Relaxed crystal structures

MgPb5 (C2/m), relaxed in r2SCAN:
{"group": "C2/m", "cell": {"a": 14.839, "b": 3.476, "c": 7.11, "beta": 103.07}, "sites": [["Mg", "2a", 0, 0, 0], ["Pb", "2c", 0, 0, 0.5], ["Pb", "4i", 0.3393, 0, 0.6922], ["Pb", "4i", 0.3414, 0, 0.1645]]}

MgPb5 (I4/mcm), relaxed in r2SCAN:
{"group": "I4/mcm", "cell": {"a": 7.513, "c": 13.061}, "sites": [["Mg", "4a", 0, 0, 0.25], ["Pb", "4c", 0, 0, 0], ["Pb", "16l", 0.1543, 0.6543, 0.1446]]}

MgPb5 (P63/mmc), relaxed in r2SCAN:
{"group": "P6_3/mmc", "cell": {"a": 6.667, "c": 9.414}, "sites": [["Mg", "2a", 0, 0, 0], ["Pb", "6h", 0.1705, 0.341, 0.25], ["Pb", "4f", "1/3", "2/3", 0.5641]]}

MgPb5 (R-3c), relaxed in r2SCAN:
{"group": "R-3c", "cell": {"a": 5.997, "c": 34.281}, "sites": [["Mg", "6b", 0, 0, 0], ["Pb", "12c", 0, 0, 0.1681], ["Pb", "18e", 0.3376, 0, 0.25]]}

MgPb5 (Cmcm), relaxed in r2SCAN:
{"group": "Cmcm", "cell": {"a": 9.043, "b": 13.948, "c": 6.036}, "sites": [["Mg", "4a", 0, 0, 0], ["Pb", "4c", 0, 0.205, 0.25], ["Pb", "8g", 0.3069, 0.0643, 0.25], ["Pb", "8g", 0.1871, 0.8356, 0.25]]}

MgPb5 (Cmcm), relaxed in r2SCAN:
{"group": "Cmcm", "cell": {"a": 5.064, "b": 37.62, "c": 4.878}, "sites": [["Mg", "4c", 0, 0.7458, 0.25], ["Pb", "4c", 0, 0.0235, 0.25], ["Pb", "4c", 0, 0.5675, 0.25], ["Pb", "4c", 0, 0.3857, 0.25], ["Pb", "4c", 0, 0.8415, 0.25], ["Pb", "4c", 0, 0.2069, 0.25]]}

MgPb5 (P-6m2), relaxed in r2SCAN:
{"group": "P-6m2", "cell": {"a": 5.551, "c": 6.71}, "sites": [["Mg", "1c", "1/3", "2/3", 0], ["Pb", "1e", "2/3", "1/3", 0], ["Pb", "1d", "1/3", "2/3", 0.5], ["Pb", "1f", "2/3", "1/3", 0.5], ["Pb", "2g", 0, 0, 0.2448]]}

MgPb5 (P-3m1), no spin, relaxed in r2SCAN:
{"group": "P-3m1", "cell": {"a": 5.379, "c": 7.146}, "sites": [["Mg", "1a", 0, 0, 0], ["Pb", "2d", "1/3", "2/3", 0.1404], ["Pb", "2d", "1/3", "2/3", 0.6739], ["Pb", "1b", 0, 0, 0.5]]}

MgPb5 (R-3), relaxed in r2SCAN:
{"group": "R-3", "cell": {"a": 9.255, "c": 21.783}, "sites": [["Mg", "3a", 0, 0, 0], ["Mg", "6c", 0, 0, 0.3621], ["Pb", "3b", 0, 0, 0.5], ["Pb", "6c", 0, 0, 0.2088], ["Pb", "18f", 0.2692, 0.3006, 0.1179], ["Pb", "18f", -0.0361, 0.3176, 0.0371]]}

MgPb5 (I4/m), relaxed in r2SCAN:
{"group": "I4/m", "cell": {"a": 8.159, "c": 5.627}, "sites": [["Mg", "2a", 0, 0, 0], ["Pb", "2b", 0, 0, 0.5], ["Pb", "8h", 0.3531, 0.1241, 0]]}

MgPb5 (P4/mmm), no spin, relaxed in r2SCAN:
{"group": "P4/mmm", "cell": {"a": 3.491, "c": 14.487}, "sites": [["Mg", "1a", 0, 0, 0], ["Pb", "1d", 0.5, 0.5, 0.5], ["Pb", "2g", 0, 0, 0.3262], ["Pb", "2h", 0.5, 0.5, 0.1445]]}

MgPb5 (P4/mcc), relaxed in r2SCAN:
{"group": "P4/mcc", "cell": {"a": 7.571, "c": 6.312}, "sites": [["Mg", "2a", 0, 0, 0.25], ["Pb", "2c", 0.5, 0.5, 0.25], ["Pb", "8m", 0.3298, 0.1349, 0]]}
